Relaxed point defects in Na3K2In4I9 (I4/mmm)

Each is one defect in a periodic cell, named by the atoms that it adds and removes. Nearby atoms may have rearranged, and its site needn't be the most stable one. Unless it was free, the lattice is the bulk crystal's, which may come from another functional.

One interstitial H atom (HI36In16K8Na12, charge +1), loosely relaxed in r2SCAN+rVV10:
73
Lattice="0 9.6184 0 9.6184 4.8092 0 2.4046 2.4046 -30.3479" pbc="T T T"
I 4.748 9.621 -30.309
I 9.615 9.624 -30.322
Na 7.244 11.907 -30.25
Na 11.854 12.152 -30.261
I 9.513 14.436 -30.326
Na 11.85 16.734 -30.26
Na 7.244 7.348 -30.24
I 2.342 2.441 -27.108
In 4.743 4.832 -27.078
I 2.342 7.211 -27.107
I 7.134 7.216 -27.095
I 7.132 12.059 -27.107
In 4.738 9.637 -26.913
In 9.545 9.635 -26.909
In 9.554 14.447 -26.92
I 4.767 4.827 -23.893
I 9.578 14.452 -23.558
K 2.368 2.428 -23.5
K 2.368 7.234 -23.495
K 7.17 7.235 -23.479
I 4.765 9.64 -23.534
I 9.583 9.642 -23.549
K 7.172 12.048 -23.489
In 4.814 4.817 -20.125
I 2.415 2.42 -19.951
In 4.812 9.622 -20.034
In 9.615 9.627 -20.041
In 9.626 14.429 -20.046
I 2.418 7.211 -19.941
I 7.219 7.215 -19.937
I 7.213 12.04 -19.943
Na 2.403 2.388 -16.808
I 4.812 4.809 -16.828
Na 2.403 7.212 -16.776
Na 7.224 7.22 -16.776
Na 7.22 12.002 -16.79
I 4.815 9.608 -16.711
I 9.622 9.62 -16.717
I 9.614 14.409 -16.722
I 2.41 2.408 -13.733
Na 4.813 4.817 -13.641
I 2.409 7.196 -13.627
I 7.212 7.195 -13.632
Na 4.813 9.607 -13.596
Na 9.621 9.625 -13.596
I 7.206 12.024 -13.633
Na 9.617 14.411 -13.599
In 2.398 2.397 -10.443
I 4.801 4.794 -10.443
I 4.803 9.608 -10.426
I 9.607 9.604 -10.423
I 9.614 14.415 -10.429
In 2.402 7.199 -10.306
In 7.212 7.196 -10.31
In 7.207 12.017 -10.311
I 2.386 2.397 -7.141
K 4.785 4.809 -6.885
K 4.785 9.61 -6.86
K 9.61 14.417 -6.859
K 9.608 9.62 -6.845
I 2.391 7.21 -6.688
I 7.216 7.211 -6.682
I 7.179 12.024 -6.688
H 2.374 2.398 -4.76
In 2.388 7.208 -3.304
In 7.183 7.183 -3.318
In 7.296 12.027 -3.315
I 4.702 4.646 -3.132
I 9.705 9.416 -3.108
I 4.71 9.812 -3.12
I 9.723 14.562 -3.128
In 2.482 2.4 -3.008
I 2.388 2.399 -0.181

One interstitial H atom (HI36In16K8Na12, charge -1), loosely relaxed in r2SCAN+rVV10:
73
Lattice="0 9.6184 0 9.6184 4.8092 0 2.4046 2.4046 -30.3479" pbc="T T T"
I 4.741 4.81 -30.271
Na 7.214 7.273 -30.268
I 4.847 9.609 -30.319
I 9.587 9.603 -30.34
Na 7.218 11.96 -30.264
I 9.689 14.395 -30.277
I 2.404 2.401 -27.194
I 2.406 7.207 -27.203
I 7.218 7.189 -27.131
In 4.807 9.612 -27.099
In 9.623 9.612 -27.105
I 7.218 12.03 -27.129
In 4.789 4.804 -27.042
In 9.641 14.417 -27.047
K 2.404 2.401 -23.61
K 2.406 7.209 -23.626
K 7.214 7.215 -23.583
K 7.214 12.014 -23.575
I 4.809 4.799 -23.474
I 4.8 9.611 -23.474
I 9.624 9.612 -23.487
I 9.615 14.42 -23.486
In 4.806 4.8 -20.056
In 4.807 9.629 -20.056
In 9.619 9.621 -20.067
In 9.618 14.429 -20.063
I 2.399 2.409 -19.987
I 2.405 7.222 -20.017
I 7.206 7.217 -19.999
I 7.217 12.031 -19.976
Na 2.407 2.407 -16.773
Na 2.407 7.213 -16.848
Na 7.22 7.212 -16.845
Na 7.215 12.02 -16.773
I 4.811 4.793 -16.709
I 4.809 9.635 -16.701
I 9.623 9.627 -16.711
I 9.626 14.432 -16.713
I 2.408 7.21 -13.772
I 7.208 7.218 -13.781
I 2.401 2.403 -13.652
I 7.212 12.029 -13.656
Na 9.616 9.625 -13.553
Na 9.614 14.434 -13.552
Na 4.803 4.806 -13.54
Na 4.81 9.628 -13.541
In 2.402 7.213 -10.398
In 7.209 7.212 -10.408
I 9.616 9.615 -10.386
I 9.614 14.423 -10.378
I 4.806 4.798 -10.337
I 4.808 9.623 -10.341
In 2.416 2.402 -10.207
In 7.198 12.024 -10.21
I 7.313 7.207 -7.153
I 2.301 7.202 -7.15
I 2.477 2.394 -6.808
I 7.148 12.007 -6.816
K 9.622 9.606 -6.737
K 9.615 14.416 -6.702
K 4.821 4.938 -6.507
K 4.801 9.463 -6.502
H 4.815 7.173 -4.731
In 2.971 7.069 -3.755
In 6.652 7.286 -3.76
In 2.244 2.371 -3.297
In 7.383 11.981 -3.305
I 9.619 9.572 -3.23
I 9.609 14.392 -3.183
I 4.9 4.525 -2.933
I 4.732 9.824 -2.933
Na 9.622 9.609 -0.108
Na 9.614 14.421 -0.083

One interstitial H atom (HI36In16K8Na12, atomic moments summing to 0.6 μB), loosely relaxed in r2SCAN+rVV10:
73
Lattice="0 9.6184 0 9.6184 4.8092 0 2.4046 2.4046 -30.3479" pbc="T T T"
Na 7.169 7.233 -30.275
Na 11.962 7.213 -30.281
I 4.771 9.623 -30.298
I 9.555 9.628 -30.322
Na 7.165 12.023 -30.285
Na 11.958 12.039 -30.273
I 9.579 14.446 -30.315
I 4.762 4.811 -30.117
I 2.338 2.414 -27.102
I 2.337 7.226 -27.089
I 7.152 7.227 -27.09
I 7.157 12.037 -27.092
In 4.751 9.631 -26.966
In 9.556 9.634 -26.985
In 9.557 14.441 -26.983
In 4.747 4.822 -26.911
K 2.368 2.428 -23.561
K 2.37 7.232 -23.519
K 7.169 7.233 -23.521
I 4.763 9.64 -23.513
I 9.579 9.642 -23.539
K 7.165 12.048 -23.524
I 9.575 14.451 -23.541
I 4.766 4.832 -23.434
In 4.816 9.61 -20.057
In 9.61 9.636 -20.063
In 9.61 14.418 -20.066
I 2.399 2.409 -20.026
In 4.816 4.822 -20.04
I 2.405 7.221 -19.954
I 7.228 7.223 -19.963
I 7.209 12.024 -19.965
Na 2.412 2.4 -16.918
Na 2.407 7.209 -16.771
Na 7.213 7.209 -16.781
Na 7.211 12.019 -16.78
I 4.83 4.832 -16.707
I 4.835 9.584 -16.73
I 9.597 9.643 -16.739
I 9.602 14.397 -16.742
I 2.406 2.401 -13.912
Na 4.809 4.801 -13.594
I 2.404 7.21 -13.631
I 7.227 7.203 -13.641
Na 4.81 9.625 -13.594
Na 9.624 9.607 -13.602
I 7.209 12.014 -13.638
Na 9.623 14.43 -13.602
In 2.4 2.396 -10.601
I 4.807 4.812 -10.418
I 4.814 9.596 -10.415
I 9.602 9.621 -10.414
I 9.608 14.404 -10.414
In 2.399 7.205 -10.269
In 7.214 7.206 -10.286
In 7.208 12.016 -10.282
I 2.397 2.397 -7.492
K 4.762 4.754 -6.788
I 7.161 7.205 -6.765
K 9.644 9.559 -6.77
K 4.766 9.664 -6.789
I 7.251 12.022 -6.759
K 9.647 14.476 -6.773
I 2.398 7.213 -6.739
H 2.357 2.405 -4.868
In 2.397 7.202 -3.284
In 7.158 7.2 -3.3
In 7.258 12.022 -3.295
I 4.751 9.716 -3.151
I 4.747 4.717 -3.138
I 9.666 9.497 -3.124
I 9.669 14.502 -3.133
In 2.404 2.393 -3.045
